Relaxed surfaces of CsHfCuSe3 (Cmcm)

Miller indices refer to the conventional cell with roughly a = 3.9 Å, b = 15.9 Å, c = 10.1 Å. A slab's termination, or an adsorbate's site, needn't be the most stable one. Unless it was free, the lattice is the bulk crystal's, which may come from another functional.

A (130) slab (8 Cs, 8 Cu, 8 Hf and 24 Se atoms), relaxed in r2SCAN+rVV10 with the first 22 atoms held:
48
Lattice="9.8343 0 0 0 10.1593 0 0 0 28.2278" pbc="T T F"
Cs 8.516 7.619 11.816
Se 2.225 7.619 12.01
Se 5.566 5.575 12.056
Se 5.566 9.664 12.056
Hf 2.962 0 12.551
Hf 2.962 5.08 12.551
Se 0.359 0.496 13.045
Se 0.359 4.584 13.045
Se 3.7 2.54 13.091
Cs 7.243 2.54 13.286
Cu 1.37 2.54 13.786
Cu 2.264 7.619 14.442
Cs 6.225 7.619 14.942
Se 9.768 7.619 15.136
Se 3.275 5.575 15.182
Se 3.275 9.664 15.182
Hf 0.672 0 15.677
Hf 0.672 5.08 15.677
Se 7.903 0.496 16.171
Se 1.409 2.54 16.217
Se 7.903 4.584 16.171
Cs 4.953 2.54 16.412
Cs 0.881 7.619 8.464
Cu 6.734 7.619 8.745
Se 7.727 5.534 8.811
Se 4.4 7.619 8.819
Se 7.727 9.704 8.811
Se 5.81 2.54 9.509
Hf 5.328 5.14 9.583
Hf 5.328 10.099 9.583
Cs 9.541 2.54 9.812
Se 2.675 0.466 9.918
Se 2.675 4.613 9.918
Cu 3.635 2.54 10.675
Cu 4.534 7.619 11.252
Cu 8.934 2.54 16.976
Cu 9.833 7.619 17.553
Se 0.959 5.546 18.31
Se 0.959 9.693 18.31
Cs 3.927 7.619 18.416
Hf 8.141 0.061 18.645
Hf 8.141 5.019 18.645
Se 7.658 7.619 18.719
Se 5.741 0.455 19.416
Se 9.068 2.54 19.409
Se 5.741 4.625 19.416
Cu 6.735 2.54 19.483
Cs 2.753 2.54 19.764

A (011) slab (6 Cs, 6 Cu, 6 Hf and 18 Se atoms), relaxed in r2SCAN+rVV10:
36
Lattice="3.8753 0 0 0 18.8389 0 0 0 29.8113" pbc="T T F"
Cu 0 4.884 8.561
Se 1.938 6.12 8.783
Se 0 2.664 9.238
Se 1.938 11.702 10.048
Hf 1.938 4.034 10.482
Cs 0 8.472 10.472
Cs 0 18.284 10.712
Se 1.938 15.164 10.811
Hf 0 13.361 10.891
Se 0 5.215 12.012
Se 1.938 1.866 12.298
Cu 1.938 11.593 12.458
Cu 0 3.06 13.101
Se 0 12.842 13.364
Se 1.938 9.43 13.462
Se 0 18.258 14.304
Hf 1.938 1.202 14.906
Cs 1.938 5.84 14.869
Hf 0 10.621 14.906
Cs 1.938 15.402 14.942
Se 0 2.984 15.508
Se 1.938 11.812 16.349
Se 0 8.4 16.448
Cu 0 18.182 16.71
Cu 1.938 9.649 17.353
Se 1.938 0.537 17.513
Se 0 16.027 17.8
Hf 0 7.881 18.92
Se 1.938 6.078 19.001
Cs 0 2.958 19.099
Cs 0 12.77 19.339
Hf 1.938 17.208 19.329
Se 1.938 9.54 19.763
Se 0 18.578 20.573
Se 1.938 15.121 21.028
Cu 0 16.358 21.25

A (150) slab (10 Cs, 10 Cu, 10 Hf and 30 Se atoms), relaxed in r2SCAN+rVV10 with the first 18 atoms held:
60
Lattice="10.1593 0 0 0 12.5214 0 0 0 27.797" pbc="T T F"
Cs 7.619 6.433 12.118
Cu 2.54 1.323 12.242
Se 2.54 11.415 12.151
Cu 7.619 0.62 13.1
Se 7.619 3.05 13.191
Cs 2.54 8.032 13.224
Se 0.496 5.115 13.727
Se 4.584 5.115 13.727
Hf 0 2.471 13.898
Hf 5.08 2.471 13.898
Se 5.575 12.348 14.069
Se 9.664 12.348 14.069
Se 2.54 1.892 14.606
Cs 7.619 9.431 14.573
Cu 2.54 4.322 14.697
Cu 7.619 3.619 15.555
Se 7.619 6.049 15.646
Cs 2.54 11.03 15.679
Cs 2.54 1.682 8.237
Se 7.619 9.652 8.337
Cu 7.619 7.362 8.779
Se 0.457 11.536 8.842
Se 4.623 11.536 8.842
Se 5.533 6.391 9.09
Se 9.706 6.391 9.09
Se 2.54 8.435 9.336
Hf 5.166 8.918 9.317
Hf 10.073 8.918 9.317
Cs 7.619 3.37 9.503
Cu 2.54 10.832 9.824
Se 7.619 0.031 10.74
Cs 2.54 5.124 10.664
Cu 7.619 10.12 10.71
Se 0.514 2.149 11.248
Se 4.565 2.149 11.248
Hf 0.024 12.061 11.411
Hf 5.056 12.061 11.411
Se 5.582 9.369 11.779
Se 9.657 9.369 11.779
Se 0.502 8.095 16.018
Se 4.577 8.095 16.018
Hf 5.103 5.403 16.386
Hf 10.136 5.403 16.386
Se 5.594 2.793 16.549
Se 9.645 2.793 16.549
Se 2.54 4.91 17.057
Cu 2.54 7.343 17.087
Cs 7.619 12.34 17.133
Cu 7.619 6.632 17.973
Cs 2.54 1.572 18.294
Hf 0.087 8.545 18.48
Hf 4.993 8.545 18.48
Se 7.619 9.028 18.461
Se 0.454 11.072 18.707
Se 4.626 11.072 18.707
Se 5.537 5.927 18.955
Se 9.702 5.927 18.955
Cu 2.54 10.101 19.018
Se 2.54 7.811 19.46
Cs 7.619 3.26 19.56

A (133) slab (10 Cs, 10 Cu, 10 Hf and 30 Se atoms), relaxed in r2SCAN+rVV10 with the first 25 atoms held:
60
Lattice="9.8343 0 0 -2.9623 13.8257 0 0 0 29.639" pbc="T T F"
Cu 0.698 10.614 12.418
Se 7.231 7.494 12.784
Se 7.856 0.192 13.206
Hf 2.291 13.318 13.233
Se -0.313 12.618 13.26
Se 0.313 5.316 13.682
Cu 6.846 2.196 14.048
Se 0.738 8.965 14.204
Cs 4.281 8.833 14.347
Cs 0.972 1.857 14.415
Hf 7.544 5.345 14.381
Se 4.515 1.725 14.558
Cu -1.593 8.494 14.714
Se 4.94 5.374 15.081
Hf 0 11.198 15.53
Se 2.603 11.897 15.502
Se 7.231 10.498 15.557
Se 7.856 3.196 15.978
Cu 4.555 0.076 16.345
Se 8.281 6.845 16.501
Cs 1.99 6.713 16.644
Hf 5.253 3.225 16.678
Cs 5.553 13.563 16.712
Se -0.738 13.431 16.855
Cu 5.951 6.374 17.011
Se 2.133 11.196 8.141
Cs -0.849 13.333 9.219
Se 5.256 13.379 9.38
Cu 3.083 12.495 9.968
Hf 1.878 9.726 10.066
Se -0.599 9.654 10.603
Se 0.273 2.34 10.839
Se 2.122 7.245 10.778
Se 5.016 0.76 10.946
Hf 7.722 1.396 10.985
Cs 3.311 4.026 11.734
Cs 6.492 11.173 11.941
Se 3.032 11.006 11.951
Cu -0.775 3.937 12.144
Se 6.753 3.823 12.211
Hf -0.036 7.581 12.267
Se 2.583 3.092 17.65
Se 4.91 8.461 17.706
Se 0.335 9.871 17.849
Hf 7.568 9.256 17.977
Se 5.756 1.046 18.239
Hf 3.312 0.836 18.752
Se 5.969 4.75 18.844
Cu -0.692 11.884 18.792
Cu 3.673 4.635 18.988
Cs -0.441 4.568 19.191
Se 6.812 11.421 19.194
Cs 3.291 11.364 19.33
Hf 4.966 7.157 19.902
Se 2.56 6.296 20.14
Se 7.713 7.659 20.085
Cu 6.414 9.59 20.556
Se 0.182 13.144 20.679
Cs 0.789 9.154 21.533
Se 4.529 8.897 21.716

A (133) slab (16 Cs, 16 Cu, 16 Hf and 48 Se atoms), relaxed in r2SCAN+rVV10 with the first 25 atoms held:
96
Lattice="9.8343 0 0 -2.9623 13.8257 0 0 0 36.5297" pbc="T T F"
Se 7.856 3.196 15.978
Cu 4.555 0.076 16.345
Se 8.281 6.845 16.501
Cs 1.99 6.713 16.644
Hf 5.253 3.225 16.678
Cs 5.553 13.563 16.712
Se -0.738 13.431 16.855
Cu 5.951 6.374 17.011
Se 2.65 3.254 17.378
Hf 7.544 9.078 17.827
Se 0.313 9.777 17.799
Se 4.94 8.378 17.854
Se 5.566 1.076 18.275
Cu -0.698 11.782 18.642
Se 5.99 4.725 18.798
Cs -0.3 4.593 18.941
Hf 2.962 1.105 18.975
Cs 3.263 11.442 19.009
Se 6.806 11.31 19.152
Cu 3.66 4.253 19.308
Se 0.359 1.133 19.675
Hf 5.253 6.957 20.123
Se 7.856 7.657 20.096
Se 2.65 6.258 20.151
Se 0.313 12.781 20.572
Se 2.193 11.214 8.185
Cs -0.806 13.288 9.243
Se 5.341 13.246 9.492
Cu 3.12 12.475 10.046
Hf 1.884 9.767 10.12
Se -0.596 9.658 10.61
Se 2.217 7.308 10.828
Se 5.091 0.786 10.911
Se 0.32 2.247 10.877
Hf 7.806 1.24 11.105
Cs 3.346 4.043 11.696
Se 2.961 11.018 12.041
Cs 6.465 11.064 11.999
Cu -0.718 3.884 12.13
Se 6.808 3.751 12.194
Hf 0.033 7.635 12.295
Cu 0.562 10.594 12.522
Se 7.287 7.431 12.688
Hf 2.212 13.386 13.199
Se -0.352 12.637 13.268
Se 7.862 0.064 13.379
Se 0.371 5.337 13.591
Cu 6.872 2.17 14.043
Hf 7.569 5.255 14.263
Cs 4.351 8.714 14.29
Se 0.768 8.96 14.295
Cs 1.037 1.858 14.401
Se 4.519 1.752 14.542
Cu -1.619 8.436 14.684
Se 4.974 5.348 15.057
Se 7.253 10.471 15.529
Se 2.587 11.899 15.501
Hf 0 11.282 15.597
Cu 6.855 9.672 20.946
Se 3.744 2.57 21.077
Cs 7.257 2.459 21.178
Cs 0.968 9.362 21.319
Hf -2.274 12.88 21.334
Se 4.528 9.226 21.469
Cu 1.416 2.117 21.587
Se 4.891 12.827 21.975
Se 0.4 4.121 22.428
Hf 2.984 4.725 22.365
Se 5.588 5.486 22.373
Se -1.997 10.678 22.906
Cu 4.694 7.534 23.157
Se 1.337 0.508 23.423
Cs 4.828 0.357 23.549
Cs -1.271 7.084 23.493
Hf 5.278 10.801 23.608
Se 2.3 7.028 23.658
Cu 8.825 0.01 23.915
Se 2.593 10.569 24.546
Se 7.846 2.133 24.574
Se 3.281 3.498 24.754
Hf 0.681 2.954 24.892
Se 5.802 8.539 25.088
Cu 2.258 5.534 25.647
Hf 3.348 8.284 25.553
Se 5.953 12.27 25.774
Cu 3.649 12.14 25.883
Se -0.075 5.111 26.084
Cs -0.445 11.999 26.142
Cs 6.229 5.053 26.176
Hf 7.888 0.864 26.792
Se 0.805 1.342 26.984
Se 2.535 13.798 27.04
Cu -0.481 3.283 27.453
Se 3.152 6.806 27.512
Cs 3.725 2.864 28.413
Se 7.447 2.615 28.59

A (132) slab (8 Cs, 8 Cu, 8 Hf and 24 Se atoms), relaxed in r2SCAN+rVV10:
48
Lattice="9.8343 0 0 4.5813 11.9287 0 0 0 26.1081" pbc="T T F"
Se 13.612 9.871 7.676
Se 10.583 2.11 7.919
Cs 4.432 2.051 8.027
Se 2.67 5.037 8.91
Cu 8.671 1.66 9.15
Cs 5.614 7.128 9.181
Se 7.39 3.651 9.265
Hf 10.155 4.144 9.363
Hf 12.187 10.187 9.572
Se 9.624 10.337 9.635
Se 9.131 6.682 9.894
Cu 11.449 6.861 9.874
Cs 1.98 0.06 10.611
Se 8.316 0.243 10.96
Se 12.543 8.346 11.302
Cu 10.474 11.699 11.466
Hf 9.816 8.517 11.707
Se 4.972 1.938 11.82
Hf 7.494 2.808 11.758
Se 10.212 3.282 11.798
Cu 9.222 5.468 12.01
Se 7.244 8.832 12.349
Cs 3.369 5.086 12.369
Se 6.855 5.212 12.562
Se 10.523 10.455 13.546
Cs 4.175 10.581 13.739
Se 10.134 6.835 13.759
Cu 8.156 10.198 14.098
Se 2.584 0.456 14.31
Hf 5.303 0.93 14.35
Se 7.825 1.8 14.288
Hf 7.562 7.149 14.402
Cu 6.904 3.968 14.642
Se 4.835 7.32 14.806
Se 4.481 3.495 15.148
Cs 10.817 3.677 15.498
Cu 5.929 8.806 16.234
Se 8.247 8.984 16.215
Se 7.754 5.329 16.473
Hf 5.191 5.479 16.536
Hf 7.223 11.522 16.745
Se 5.407 0.086 16.843
Cs 11.764 8.539 16.927
Cu 4.126 2.078 16.959
Se 4.874 10.629 17.198
Cs 8.365 1.686 18.081
Se 2.214 1.627 18.189
Se 3.766 5.796 18.432

A (001) slab (8 Cs, 8 Cu, 8 Hf and 24 Se atoms), relaxed in r2SCAN+rVV10:
48
Lattice="3.8753 0 0 0 15.8648 0 0 0 36.6985" pbc="T T F"
Se 1.938 7.037 7.885
Cs 0 4.162 8.315
Cu 0 8.216 8.35
Se 1.938 1.651 9.948
Se 0 9.745 10.11
Hf 1.938 7.942 10.396
Hf 0 0.142 10.986
Se 1.938 14.158 11.078
Se 0 6.157 11.154
Cs 1.938 3.947 13.13
Se 1.938 8.828 13.135
Cs 0 11.81 13.134
Cu 0 7.36 13.244
Cu 1.938 15.325 13.19
Se 0 0.97 13.347
Se 0 6.096 15.272
Se 1.938 14.097 15.261
Hf 1.938 7.942 15.552
Hf 0 15.825 16.033
Se 1.938 1.803 16.321
Se 0 9.691 16.261
Cu 1.938 0.545 18.35
Se 1.938 6.996 18.262
Cu 0 8.478 18.349
Cs 1.938 11.95 18.276
Cs 0 4.017 18.423
Se 0 14.929 18.436
Se 1.938 1.759 20.438
Se 0 9.735 20.378
Hf 1.938 7.893 20.665
Hf 0 0.01 21.147
Se 0 6.165 21.438
Se 1.938 14.029 21.427
Se 1.938 8.903 23.351
Cu 0 7.393 23.508
Cu 1.938 15.292 23.455
Se 0 0.896 23.564
Cs 1.938 3.877 23.564
Cs 0 11.88 23.568
Se 1.938 14.089 25.544
Se 0 6.225 25.621
Hf 1.938 8.074 25.713
Hf 0 0.009 26.303
Se 1.938 1.812 26.589
Se 0 9.583 26.751
Cu 1.938 0.284 28.348
Cs 1.938 12.095 28.383
Se 0 14.97 28.814

A (010) slab (4 Cs, 4 Cu, 4 Hf and 12 Se atoms), relaxed in r2SCAN+rVV10:
24
Lattice="3.8753 0 0 0 10.1593 0 0 0 32.402" pbc="T T F"
Cs 0 7.619 8.552
Se 1.938 5.551 10.441
Se 1.938 9.688 10.441
Se 0 2.54 11.272
Cu 1.938 7.619 11.684
Hf 0 0.048 12.255
Hf 0 5.032 12.255
Cu 1.938 2.54 12.751
Se 0 7.619 13.139
Se 1.938 0.512 14.05
Se 1.938 4.568 14.05
Cs 1.938 7.619 16.095
Cs 0 2.54 16.307
Se 0 5.591 18.352
Se 0 9.647 18.352
Se 1.938 2.54 19.263
Cu 0 7.619 19.651
Hf 1.938 5.128 20.147
Hf 1.938 10.111 20.147
Cu 0 2.54 20.718
Se 1.938 7.619 21.13
Se 0 0.471 21.961
Se 0 4.609 21.961
Cs 1.938 2.54 23.85

A (110) slab (6 Cs, 6 Cu, 6 Hf and 18 Se atoms), relaxed in r2SCAN+rVV10 with the first 14 atoms held:
36
Lattice="8.1656 0 0 0 10.1593 0 0 0 27.4107" pbc="T T F"
Cu 6.247 2.54 11.691
Cu 7.325 7.619 11.955
Se 0.376 5.575 12.252
Se 0.376 9.664 12.252
Cs 2.397 2.54 12.746
Se 5.438 7.619 13.488
Hf 6.326 0 13.705
Hf 6.326 5.08 13.705
Se 7.215 2.54 13.922
Cs 2.09 7.619 14.665
Se 4.111 0.496 15.159
Se 4.111 4.584 15.159
Cu 5.328 2.54 15.456
Cu 6.405 7.619 15.719
Se 1.084 5.511 8.418
Se 1.084 9.728 8.418
Cs 3.094 2.54 8.668
Cu 0.182 7.619 8.708
Se 7.639 2.54 9.678
Se 6.252 7.619 9.734
Hf 7.364 5.162 10.046
Hf 7.364 10.077 10.046
Cs 3.006 7.619 10.689
Se 5.008 0.482 11.409
Se 5.008 4.598 11.409
Se 7.645 5.562 16.002
Se 7.645 9.677 16.002
Cs 1.481 2.54 16.722
Hf 5.289 0.082 17.364
Hf 5.289 4.998 17.364
Se 6.401 2.54 17.677
Se 5.014 7.619 17.733
Cu 4.305 2.54 18.702
Cs 1.393 7.619 18.743
Se 3.403 0.431 18.993
Se 3.403 4.648 18.993
